Relaxed surfaces of Ca3AsBO3 (P63/mmc)

Miller indices refer to the conventional cell with roughly a = 5.1 Å, c = 12.1 Å. A slab's termination, or an adsorbate's site, needn't be the most stable one. Unless it was free, the lattice is the bulk crystal's, which may come from another functional.

A (11-24) slab (12 As, 12 B, 36 Ca and 36 O atoms), relaxed in r2SCAN+rVV10:
96
Lattice="8.7594 0 0 0 15.7353 0 0 0 26.5201" pbc="T T F"
O 2.62 5.672 7.316
O 6.14 13.54 7.316
Ca 1.804 7.66 7.813
Ca 6.956 15.527 7.813
B 1.773 5.169 8.281
B 6.987 13.036 8.281
O 0.553 5.734 8.533
O 8.206 13.601 8.533
Ca 4.427 5.167 8.575
Ca 4.332 13.034 8.575
As 0.308 1.288 8.692
As 8.451 9.155 8.692
O 2.286 4.258 9.183
O 6.474 12.126 9.183
Ca 2.935 2.088 9.401
O 6.572 4.592 9.386
Ca 5.824 9.955 9.401
O 2.188 12.46 9.386
Ca 7.542 6.635 9.601
Ca 1.217 14.503 9.601
Ca 0.021 3.75 10.065
Ca 8.739 11.617 10.065
As 4.151 7.545 10.23
As 4.608 15.413 10.23
O 4.595 3.593 10.262
B 5.967 3.729 10.28
O 4.164 11.46 10.262
B 2.793 11.597 10.28
Ca 7.46 0.792 11.215
O 6.698 3.007 11.178
Ca 1.299 8.66 11.215
O 2.061 10.874 11.178
O 2.298 2.765 11.462
Ca 2.883 4.949 11.471
O 6.462 10.633 11.462
Ca 5.876 12.816 11.471
B 1.567 2.02 12.344
Ca 4.511 2.033 12.287
As 0.024 5.972 12.335
Ca 4.249 9.901 12.287
B 7.192 9.887 12.344
As 8.736 13.84 12.335
O 0.212 2.092 12.409
O 8.548 9.96 12.409
O 2.23 1.173 13.198
Ca 5.718 6.878 13.16
O 6.529 9.041 13.198
Ca 3.041 14.745 13.16
O 6.61 1.3 13.322
O 2.15 9.168 13.322
Ca 7.421 3.463 13.36
Ca 1.339 11.331 13.36
O 4.591 0.381 14.111
O 4.168 8.248 14.111
Ca 0.131 0.44 14.233
B 5.947 0.454 14.176
As 4.356 4.368 14.185
B 2.812 8.321 14.176
Ca 8.628 8.307 14.233
As 4.403 12.236 14.185
Ca 1.497 5.392 15.049
Ca 7.263 13.26 15.049
O 2.082 7.576 15.059
O 6.677 15.443 15.059
Ca 3.08 1.681 15.305
O 6.441 7.334 15.343
Ca 5.679 9.549 15.305
O 2.319 15.202 15.343
B 7.172 6.611 16.24
B 1.587 14.479 16.24
As 0.229 2.795 16.29
O 8.544 6.748 16.258
As 8.531 10.663 16.29
O 0.216 14.616 16.258
Ca 4.359 6.591 16.455
Ca 4.4 14.459 16.455
Ca 5.597 3.706 16.919
Ca 3.163 11.573 16.919
Ca 7.315 0.385 17.119
O 6.567 5.749 17.134
Ca 1.445 8.253 17.119
O 2.192 13.616 17.134
O 2.094 6.083 17.337
O 6.665 13.95 17.337
As 4.688 1.185 17.828
As 4.071 9.053 17.828
Ca 8.712 5.174 17.945
Ca 0.047 13.042 17.945
O 3.827 4.607 17.987
O 4.933 12.475 17.987
B 2.607 5.172 18.239
B 6.152 13.04 18.239
Ca 2.576 2.681 18.708
Ca 6.184 10.548 18.708
O 1.76 4.669 19.204
O 6.999 12.536 19.204

A (10-12) slab (6 As, 6 B, 18 Ca and 18 O atoms), relaxed in r2SCAN+rVV10:
48
Lattice="5.0572 0 0 0 14.9004 0 0 0 25.649" pbc="T T F"
O 2.529 2.175 7.324
Ca 0 2.476 7.713
Ca 0 7.155 8.011
B 2.529 1.48 8.484
Ca 0 14.037 9.019
O 1.334 1.112 9.113
O 3.723 1.112 9.113
O 1.318 8.436 9.161
O 3.739 8.436 9.161
As 2.529 12.232 9.417
As 0 4.772 9.453
B 2.529 8.135 9.744
Ca 0 10.353 9.672
Ca 0 2.104 10.915
O 2.529 7.449 10.938
Ca 2.529 5.046 11.129
Ca 2.529 14.748 11.071
Ca 0 7.3 11.164
O 0 14.723 11.168
B 0 13.91 12.276
Ca 2.529 11.614 12.379
As 2.529 2.301 12.825
O 1.186 5.996 12.829
O 3.871 5.996 12.829
As 0 9.751 12.825
O 1.186 13.506 12.82
O 3.871 13.506 12.82
Ca 2.529 7.888 13.271
B 0 5.592 13.373
O 0 4.779 14.481
Ca 0 12.203 14.485
Ca 2.529 14.456 14.52
Ca 2.529 4.754 14.578
Ca 0 2.498 14.734
O 2.529 12.053 14.711
B 2.529 11.367 15.905
Ca 0 9.149 15.977
As 2.529 7.27 16.232
As 0 14.73 16.196
O 1.334 3.49 16.536
O 3.723 3.49 16.536
O 1.318 11.066 16.488
O 3.739 11.066 16.488
Ca 0 5.466 16.63
B 2.529 3.122 17.165
Ca 0 12.347 17.638
Ca 0 2.126 17.936
O 2.529 2.427 18.325

A (0001) slab (4 As, 4 B, 12 Ca and 12 O atoms), relaxed in r2SCAN+rVV10:
32
Lattice="5.0572 0 0 0 8.7594 0 0 0 27.0739" pbc="T T F"
As 0 8.713 7.753
Ca 2.529 7.725 8.646
Ca 0 2.528 8.729
O 0 4.504 9.947
B 0 5.834 10.299
Ca 2.529 4.451 10.5
O 1.197 6.476 10.511
O 3.86 6.476 10.511
B 2.529 1.512 10.613
O 1.358 2.224 10.552
O 3.699 2.224 10.552
Ca 0 8.638 10.614
O 2.529 0.154 10.723
Ca 0 2.925 12.248
Ca 2.529 7.249 12.264
As 2.529 4.36 13.445
As 0 0.02 13.628
Ca 2.529 1.455 14.826
Ca 0 5.89 14.809
O 0 4.226 16.351
O 1.171 2.156 16.522
O 3.887 2.156 16.522
B 0 2.867 16.461
Ca 2.529 4.501 16.46
O 1.332 6.663 16.563
O 3.726 6.663 16.563
Ca 0 8.689 16.574
B 2.529 7.305 16.775
O 2.529 8.635 17.127
Ca 2.529 1.851 18.345
Ca 0 5.414 18.428
As 2.529 4.426 19.321

A (10-13) slab (16 As, 16 B, 48 Ca and 48 O atoms), relaxed in r2SCAN+rVV10:
128
Lattice="10.1145 0 0 2.5286 17.8306 0 0 0 26.863" pbc="T T F"
As 10.109 3.582 7.805
O 2.528 16.786 8.241
O 7.585 16.869 8.263
O 3.758 7.797 8.371
O 6.364 7.827 8.421
O 1.359 7.874 8.356
O 8.762 7.881 8.376
Ca 5.015 16.636 8.372
Ca 10.157 16.638 8.372
Ca 5.044 9.526 8.475
Ca 10.123 9.538 8.576
B 2.54 7.336 8.706
B 7.581 7.35 8.736
As 2.535 11.509 8.935
As 7.579 11.504 8.949
Ca 10.113 1.134 9.01
Ca 5.066 13.124 8.966
Ca 10.104 13.126 8.96
B 2.529 15.68 9.088
B 7.586 15.708 9.056
Ca 5.056 1.047 9.165
Ca 10.12 6.368 9.303
O 6.388 15.163 9.444
O 8.784 15.162 9.439
Ca 2.246 3.955 9.518
Ca 7.871 3.958 9.533
O 2.519 6.17 9.535
O 3.725 15.15 9.509
O 11.447 15.149 9.507
O 7.6 6.175 9.551
Ca 5.056 6.416 9.595
As 2.572 0.746 10.557
As 7.54 0.749 10.56
O 3.875 4.309 11.099
O 6.252 4.325 11.126
Ca 2.528 13.386 11.107
Ca 7.584 13.369 11.134
O 5.057 13.419 11.218
O 10.11 13.416 11.211
O 1.203 4.451 11.418
O 8.917 4.455 11.432
Ca 5.065 15.655 11.505
Ca 10.105 15.653 11.504
B 5.06 3.879 11.626
Ca 2.526 10.018 11.707
Ca 7.584 10.03 11.711
B 10.119 3.962 11.842
Ca 2.502 6.264 11.92
Ca 7.612 6.259 11.932
As 10.126 8.134 11.919
As 5.04 8.102 11.993
B 5.056 12.358 12.108
B 10.113 12.359 12.105
O 3.871 11.846 12.538
O 11.3 11.851 12.536
Ca 5.06 0.637 12.612
Ca 10.114 0.65 12.573
O 5.055 2.938 12.647
O 6.241 11.867 12.555
O 8.929 11.868 12.554
O 10.122 2.899 12.722
Ca 2.554 2.975 12.777
Ca 7.566 2.986 12.801
As 7.587 15.445 13.438
As 2.527 15.456 13.425
Ca 5.031 10.095 14.086
Ca 10.134 10.084 14.062
O 7.579 10.171 14.141
O 2.53 10.132 14.216
O 1.345 1.203 14.308
O 3.715 1.224 14.325
O 6.4 1.219 14.327
O 8.771 1.202 14.309
Ca 2.526 12.433 14.251
Ca 7.587 12.42 14.29
B 2.53 0.712 14.755
B 7.587 0.711 14.758
As 7.575 4.936 14.944
As 2.546 4.968 14.87
Ca 5.084 6.806 14.943
Ca 10.088 6.811 14.931
B 7.582 9.108 15.021
Ca 10.117 3.04 15.152
Ca 5.06 3.052 15.156
B 2.525 9.191 15.237
O 6.383 8.619 15.445
O 8.783 8.615 15.431
Ca 5.049 15.246 15.358
Ca 10.124 15.247 15.359
O 5.057 17.482 15.645
O 1.334 8.745 15.737
Ca 2.53 17.531 15.729
O 10.118 17.484 15.652
O 3.711 8.761 15.764
Ca 7.586 17.515 15.756
As 5.014 12.324 16.306
As 10.16 12.321 16.304
Ca 2.53 6.654 17.268
O 5.067 6.9 17.328
O 10.101 6.895 17.312
Ca 5.339 9.115 17.345
Ca 9.83 9.112 17.33
O 3.726 15.737 17.419
O 11.445 15.738 17.424
O 6.39 15.751 17.354
O 8.782 15.752 17.356
Ca 7.581 6.702 17.561
Ca 2.53 12.023 17.698
B 2.529 15.192 17.807
B 7.586 15.22 17.775
As 5.051 1.561 17.928
As 10.121 1.566 17.914
Ca 7.587 11.936 17.853
Ca 5.048 17.777 17.897
Ca 10.125 17.774 17.903
B 10.119 5.72 18.127
B 5.046 5.734 18.157
Ca 7.577 3.532 18.287
Ca 2.542 3.544 18.388
O 1.222 5.243 18.442
O 6.227 5.196 18.507
O 8.938 5.189 18.487
O 3.828 5.273 18.492
Ca 5.099 14.265 18.491
Ca 10.072 14.263 18.491
O 2.53 14.031 18.6
O 7.586 14.115 18.622
As 7.591 9.488 19.058

A (10-12) slab (10 As, 10 B, 30 Ca and 30 O atoms), relaxed in r2SCAN+rVV10 with the first 30 atoms held:
80
Lattice="5.0572 0 0 0 14.9004 0 0 0 32.735" pbc="T T F"
O 1.185 5.999 12.862
O 3.873 5.999 12.862
Ca 2.529 7.867 13.26
B 0 5.597 13.415
Ca 2.529 14.459 14.441
O 0 4.793 14.522
Ca 2.529 4.739 14.596
Ca 0 12.189 14.596
O 2.529 12.135 14.67
Ca 0 2.469 14.751
B 2.529 11.331 15.777
Ca 0 9.061 15.932
O 1.344 10.929 16.33
O 3.713 10.929 16.33
O 1.344 3.424 16.405
O 3.713 3.424 16.405
As 2.529 7.176 16.368
As 0 14.627 16.368
Ca 0 5.292 16.803
B 2.529 3.022 16.958
Ca 0 11.884 17.984
Ca 0 2.164 18.139
O 2.529 2.218 18.065
Ca 2.529 9.614 18.139
O 0 9.56 18.213
Ca 2.529 14.794 18.294
B 0 8.756 19.32
Ca 2.529 6.486 19.475
O 1.185 8.354 19.873
O 3.873 8.354 19.873
O 2.529 2.187 7.314
Ca 0 2.478 7.709
Ca 0 7.137 8.024
B 2.529 1.481 8.466
Ca 0 14.025 8.993
O 1.335 1.106 9.093
O 3.723 1.106 9.093
O 1.318 8.415 9.176
O 3.739 8.415 9.176
As 2.529 12.219 9.4
As 0 4.761 9.473
Ca 0 10.337 9.676
B 2.529 8.115 9.757
Ca 0 2.088 10.909
O 2.529 7.429 10.953
Ca 2.529 14.743 11.034
O 0 14.711 11.136
Ca 2.529 5.027 11.155
Ca 0 7.285 11.174
B 0 13.907 12.254
Ca 2.529 11.629 12.37
As 2.529 2.288 12.81
As 0 9.736 12.823
O 1.184 13.514 12.801
O 3.873 13.514 12.801
O 1.184 0.839 19.934
O 3.873 0.839 19.934
As 0 4.617 19.912
As 2.529 12.064 19.925
Ca 2.529 2.724 20.365
B 0 0.446 20.481
Ca 0 7.068 21.561
Ca 2.529 9.326 21.58
O 0 14.542 21.599
Ca 2.529 14.511 21.701
O 2.529 6.924 21.782
Ca 0 12.265 21.826
B 2.529 6.237 22.978
Ca 0 4.016 23.059
As 2.529 2.134 23.335
As 0 9.592 23.262
O 1.318 5.938 23.559
O 3.739 5.938 23.559
O 1.335 13.247 23.642
O 3.723 13.247 23.642
Ca 0 0.328 23.742
B 2.529 12.872 24.269
Ca 0 7.216 24.711
Ca 0 11.875 25.026
O 2.529 12.166 25.421

A (11-24) slab (18 As, 18 B, 54 Ca and 54 O atoms), relaxed in r2SCAN+rVV10 with the first 56 atoms held:
144
Lattice="8.7594 0 0 0 15.7353 0 0 0 32.3312" pbc="T T F"
Ca 5.84 6.954 13.107
Ca 2.92 14.822 13.107
O 2.144 1.288 13.199
O 6.616 9.155 13.199
O 6.524 1.185 13.321
O 2.236 9.053 13.321
Ca 7.299 3.386 13.413
Ca 1.46 11.254 13.413
Ca 0 0.424 14.229
O 4.472 0.424 14.229
B 5.84 0.424 14.229
As 4.38 4.358 14.229
Ca 0 8.291 14.229
B 2.92 8.291 14.229
O 4.288 8.291 14.229
As 4.38 12.225 14.229
Ca 1.46 5.329 15.044
Ca 7.299 13.197 15.044
O 2.236 7.53 15.136
O 6.524 15.398 15.136
O 6.616 7.428 15.258
O 2.144 15.295 15.258
Ca 2.92 1.761 15.35
Ca 5.84 9.628 15.35
As 0 2.732 16.166
Ca 4.38 6.666 16.166
B 7.299 6.666 16.166
O 8.667 6.666 16.166
As 0 10.6 16.166
O 0.092 14.534 16.166
B 1.46 14.534 16.166
Ca 4.38 14.534 16.166
Ca 5.84 3.704 16.981
Ca 2.92 11.571 16.981
O 6.616 5.905 17.073
O 2.144 13.772 17.073
O 2.236 5.802 17.195
O 6.524 13.67 17.195
Ca 7.299 0.135 17.287
Ca 1.46 8.003 17.287
As 4.38 1.107 18.103
Ca 0 5.041 18.103
B 2.92 5.041 18.103
O 4.288 5.041 18.103
As 4.38 8.975 18.103
Ca 0 12.908 18.103
O 4.472 12.908 18.103
B 5.84 12.908 18.103
Ca 1.46 2.078 18.918
Ca 7.299 9.946 18.918
O 2.236 4.279 19.01
O 6.524 12.147 19.01
O 6.616 4.177 19.132
O 2.144 12.044 19.132
Ca 5.84 6.378 19.224
Ca 2.92 14.245 19.224
Ca 0.886 7.313 7.034
Ca 7.873 15.181 7.034
O 2.467 5.834 7.366
O 6.292 13.702 7.366
B 1.628 5.262 8.313
B 7.132 13.13 8.313
O 0.3 5.619 8.382
O 8.459 13.486 8.382
As 0.281 1.273 8.641
As 8.479 9.141 8.641
Ca 4.305 5.345 8.667
Ca 4.454 13.213 8.667
O 2.18 4.428 9.252
O 6.58 12.295 9.252
Ca 2.883 2.174 9.413
O 6.475 4.615 9.419
Ca 5.876 10.042 9.413
O 2.284 12.483 9.419
Ca 7.432 6.649 9.74
Ca 1.328 14.516 9.74
Ca 8.695 3.721 10.126
Ca 0.064 11.588 10.126
O 4.482 3.644 10.272
B 5.857 3.746 10.289
O 4.278 11.511 10.272
B 2.902 11.614 10.289
As 4.424 7.547 10.472
As 4.335 15.415 10.472
Ca 7.291 0.751 11.12
Ca 1.469 8.619 11.12
O 6.57 2.977 11.169
O 2.189 10.844 11.169
O 2.152 2.835 11.432
O 6.608 10.703 11.432
Ca 2.861 4.984 11.541
Ca 5.898 12.851 11.541
O 0.082 2.047 12.317
Ca 4.393 2.038 12.334
B 1.442 2.061 12.312
As 0.035 5.945 12.322
Ca 4.366 9.906 12.334
B 7.317 9.928 12.312
O 8.678 9.915 12.317
As 8.725 13.813 12.322
Ca 4.366 3.426 19.997
B 7.317 3.404 20.019
O 8.678 3.417 20.014
As 0.035 7.387 20.009
O 0.082 11.285 20.014
B 1.442 11.272 20.019
Ca 4.393 11.294 19.997
As 8.725 15.254 20.009
Ca 5.898 0.481 20.79
Ca 2.861 8.349 20.79
O 6.608 2.629 20.899
O 2.152 10.497 20.899
O 2.189 2.488 21.162
Ca 1.469 4.713 21.212
O 6.57 10.356 21.162
Ca 7.291 12.581 21.212
As 4.424 5.785 21.859
As 4.335 13.652 21.859
B 2.902 1.719 22.042
B 5.857 9.586 22.042
O 4.278 1.821 22.059
O 4.482 9.689 22.059
Ca 0.064 1.744 22.205
Ca 8.695 9.611 22.205
Ca 7.432 6.683 22.592
Ca 1.328 14.551 22.592
O 2.284 0.85 22.912
Ca 5.876 3.29 22.918
O 6.475 8.717 22.912
Ca 2.883 11.158 22.918
O 6.58 1.037 23.079
O 2.18 8.905 23.079
Ca 4.454 0.119 23.665
As 8.479 4.192 23.69
Ca 4.305 7.987 23.665
As 0.281 12.059 23.69
O 0.3 7.714 23.949
O 8.459 15.581 23.949
B 7.132 0.203 24.018
B 1.628 8.07 24.018
O 2.467 7.498 24.965
O 6.292 15.365 24.965
Ca 0.886 6.019 25.297
Ca 7.873 13.886 25.297
